Relaxed structures from a DFT study of a free-standing (-101) film of 8 cation layers cut from monoclinic (P21/c) Hf0.5Zr0.5O2; Hf and Zr in alternate planes, with 3 HF taken up on each face per 35 Å² cell

They can include metastable forms, forms that only their symmetry keeps from distorting, and reference structures, such as a clean host or a free molecule. Many lattices were held, and may come from another functional. Learned potentials proposed many of the starting structures, and made any amorphous part.

A film (6 F, 6 H, 8 Hf, 32 O and 8 Zr atoms), relaxed in r2SCAN+rVV10:
60
Lattice="5.2088 0 0 0 6.7262 0 0 0 32" pbc="T T F"
H 4.098 2.663 6.99
H 3.204 1.397 7.056
O 4.15 1.684 7.06
F 1.66 0.884 7.231
F 3.927 4.243 7.612
F 1.019 3.107 8.261
H 3.217 6.377 8.282
Hf 0.336 1.117 8.706
O 3.839 6.419 9.029
O 1.099 5.929 9.116
Zr 4.972 4.41 9.291
O 4.311 2.458 9.82
O 1.669 1.378 10.203
Zr 2.329 6.135 10.785
O 1.349 4.116 10.941
O 3.884 4.652 11.087
Hf 2.858 2.646 11.257
O 3.522 0.725 11.856
O 0.898 6.296 12.195
Hf 0.232 4.36 12.753
O 1.275 2.391 12.903
O 3.945 2.896 13.103
Zr 4.984 0.899 13.283
O 4.284 5.664 13.866
O 1.687 4.566 14.15
Zr 2.378 2.616 14.737
O 1.341 0.624 14.905
O 3.874 1.116 15.117
Hf 2.825 5.867 15.269
O 3.477 3.936 15.88
O 0.872 2.794 16.115
Hf 0.221 0.863 16.727
O 1.27 5.614 16.879
O 3.946 6.106 17.091
Zr 4.982 4.113 17.258
O 4.292 2.164 17.845
O 1.679 1.065 18.131
Zr 2.38 5.83 18.712
O 1.341 3.834 18.893
O 3.88 4.339 19.092
Hf 2.837 2.37 19.242
O 3.504 0.434 19.799
O 0.919 6.004 20.14
Hf 0.254 4.084 20.739
O 1.28 2.078 20.909
O 3.954 2.613 21.055
Zr 4.934 0.595 21.211
O 4.272 5.353 21.791
O 1.705 4.272 22.178
Zr 2.369 2.32 22.705
O 3.705 0.801 22.88
O 1.235 0.311 22.967
Hf 2.941 5.614 23.29
H 0.614 0.352 23.714
F 3.629 3.624 23.729
F 1.336 2.485 24.392
F 4.267 5.844 24.764
O 1.549 5.045 24.938
H 0.603 5.33 24.941
H 1.5 4.067 25.01

A film (6 F, 6 H, 8 Hf, 32 O and 8 Zr atoms), relaxed in r2SCAN+rVV10:
60
Lattice="5.2088 0 0 0 6.7262 0 0 0 31.8" pbc="T T F"
F 1.295 0.861 6.996
H 2.918 1.243 7.092
O 3.81 1.654 7.175
H 3.638 2.619 7.181
F 3.536 4.228 7.83
H 1.928 5.545 8.043
F 0.781 3.115 8.075
Hf 0.189 1.097 8.632
O 1.305 5.779 8.752
Zr 4.911 4.411 9.29
O 4.108 6.373 9.295
O 4.304 2.455 9.838
O 1.683 1.319 10.019
Zr 2.413 6.139 10.675
O 1.313 4.129 10.807
O 3.818 4.577 11.118
Hf 2.789 2.621 11.202
O 3.397 0.702 11.893
O 0.817 6.298 12.002
Hf 0.214 4.362 12.666
O 1.255 2.401 12.792
O 3.945 2.864 13.044
Zr 4.993 0.883 13.195
O 4.351 5.649 13.849
O 1.748 4.582 13.994
Zr 2.392 2.62 14.638
O 1.347 0.635 14.783
O 3.868 1.107 15.046
Hf 2.818 5.868 15.182
O 3.424 3.927 15.84
O 0.819 2.814 15.958
Hf 0.214 0.874 16.617
O 1.263 5.634 16.753
O 3.951 6.106 17.015
Zr 4.996 4.121 17.16
O 4.352 2.16 17.805
O 1.746 1.092 17.95
Zr 2.389 5.858 18.604
O 1.341 3.878 18.755
O 3.859 4.34 19.007
Hf 2.818 2.38 19.133
O 3.421 0.444 19.796
O 0.791 6.039 19.905
Hf 0.183 4.122 20.597
O 1.213 2.165 20.68
O 3.915 2.613 20.992
Zr 5.016 0.603 21.124
O 4.287 5.423 21.781
O 1.699 4.288 21.961
O 1.502 0.371 22.504
Zr 2.305 2.333 22.508
O 3.908 0.964 23.047
Hf 2.792 5.647 23.167
F 3.384 3.628 23.725
H 4.532 1.199 23.755
F 0.929 2.516 23.966
H 1.03 4.125 24.616
O 1.203 5.09 24.622
H 0.311 5.502 24.706
F 3.897 5.883 24.804

A film (6 F, 6 H, 8 Hf, 32 O and 8 Zr atoms), relaxed in r2SCAN+rVV10:
60
Lattice="5.2088 0 0 0 6.7262 0 0 0 31.9" pbc="T T F"
F 1.297 0.873 7.011
H 2.917 1.249 7.116
O 3.806 1.666 7.205
H 3.626 2.629 7.218
F 3.512 4.234 7.875
F 0.774 3.129 8.081
H 1.936 5.546 8.064
Hf 0.194 1.108 8.649
O 1.308 5.791 8.766
Zr 4.917 4.423 9.308
O 4.115 6.385 9.312
O 4.32 2.464 9.863
O 1.695 1.332 10.027
Zr 2.419 6.15 10.687
O 1.32 4.139 10.819
O 3.823 4.589 11.132
Hf 2.796 2.631 11.214
O 3.396 0.711 11.911
O 0.819 6.308 12.007
Hf 0.221 4.371 12.675
O 1.263 2.409 12.802
O 3.954 2.875 13.051
Zr 4.999 0.894 13.202
O 4.361 5.659 13.856
O 1.755 4.59 14
Zr 2.399 2.627 14.643
O 1.352 0.639 14.793
O 3.872 1.118 15.046
Hf 2.829 5.878 15.184
O 3.438 3.938 15.833
O 0.84 2.818 15.972
Hf 0.224 0.88 16.623
O 1.276 5.632 16.768
O 3.961 6.116 17.006
Zr 4.993 4.128 17.16
O 4.332 2.174 17.774
O 1.716 1.09 17.994
Zr 2.392 5.848 18.605
O 1.35 3.853 18.78
O 3.884 4.353 18.995
Hf 2.844 2.387 19.138
O 3.489 0.449 19.714
O 0.907 6.028 20.009
Hf 0.259 4.104 20.627
O 1.288 2.098 20.795
O 3.965 2.631 20.952
Zr 4.941 0.615 21.104
O 4.289 5.372 21.69
O 1.722 4.297 22.054
Zr 2.376 2.341 22.593
O 3.709 0.821 22.773
O 1.241 0.331 22.853
Hf 2.948 5.634 23.178
H 0.618 0.37 23.599
F 3.628 3.643 23.624
F 1.32 2.513 24.265
F 4.282 5.864 24.646
O 1.554 5.065 24.82
H 0.608 5.354 24.823
H 1.501 4.086 24.889
